Relaxed structures from a DFT study of the aqueous cleavage of the Si-N bond of Si(NH2)2F-NHSiH3 (a cluster model of silicon nitride) by water; no further explicit waters

They can include metastable forms and fragments. Learned potentials proposed many of the starting structures.

The reactants' complex (1 F, 10 H, 3 N, 1 O and 2 Si atoms, singlet), relaxed in B3LYP-D4 in a continuum of water:
17
pbc="F F F"
N 0.289 1.374 0.848
Si 0.194 0.254 -0.455
N 0.953 -1.164 0.059
F 0.945 1.075 -1.648
N -1.317 -0.178 -1.129
Si -2.387 -1.463 -0.664
O 3.024 1.604 1.654
H 2.08 1.53 1.363
H 0.044 2.343 0.64
H 0.913 -2.029 -0.476
H -0.177 1.1 1.715
H -1.672 0.438 -1.861
H -3.719 -1.186 -1.255
H -1.923 -2.792 -1.144
H -2.503 -1.542 0.814
H 3.514 1.787 0.838
H 1.742 -1.151 0.701

The products' complex (1 F, 10 H, 3 N, 1 O and 2 Si atoms, singlet), relaxed in B3LYP-D4 in a continuum of water:
17
pbc="F F F"
N 1.429 0.178 -1.824
Si -0.102 -0.536 -1.752
N -1.271 0.695 -1.749
F -0.498 -1.439 -3.051
N 0.475 -0.729 1.958
Si -0.366 0.776 2.249
O -0.111 -1.666 -0.571
H 2.269 -0.332 -1.56
H 1.635 0.959 -2.442
H -2.251 0.491 -1.936
H -1.172 1.497 -1.132
H 0.221 -1.498 2.584
H -1.818 0.502 2.142
H -0.091 1.382 3.579
H 0.056 1.73 1.197
H 1.496 -0.662 1.952
H 0.1 -1.349 0.358

An intermediate (1 F, 10 H, 3 N, 1 O and 2 Si atoms, singlet), relaxed in B3LYP-D4 in a continuum of water:
17
pbc="F F F"
N 0.99 -0.195 -1.818
Si -0.074 0.332 -0.571
N -1.321 -1.152 -1.062
F 0.954 1.655 -0.164
N -0.016 -0.256 1.067
Si 0.89 0.427 2.365
O -1.359 1.348 -0.98
H 0.913 -1.088 -2.295
H 1.925 0.194 -1.894
H -2.181 -1.123 -0.506
H -1.611 -1.089 -2.043
H -0.534 -1.099 1.308
H 2.355 0.469 2.114
H 0.664 -0.434 3.558
H 0.47 1.808 2.725
H -0.916 -2.084 -0.933
H -1.15 2.287 -0.871

An intermediate (1 F, 10 H, 3 N, 1 O and 2 Si atoms, singlet), relaxed in B3LYP-D4 in a continuum of water:
17
pbc="F F F"
N -1.778 1.684 -0.72
Si -0.345 0.443 -0.102
N 0.825 1.676 -0.386
F -0.7 -0.461 -1.455
N 1.187 -0.888 0.183
Si 0.628 -2.427 0.916
O -1.072 0.037 1.241
H -1.91 2.466 -0.073
H -1.631 2.085 -1.652
H 0.565 2.652 -0.5
H 1.797 1.59 -0.106
H 1.878 -0.453 0.806
H -0.638 -2.847 0.289
H 1.667 -3.45 0.636
H 0.511 -2.243 2.374
H -2.672 1.185 -0.751
H 1.687 -1.049 -0.7
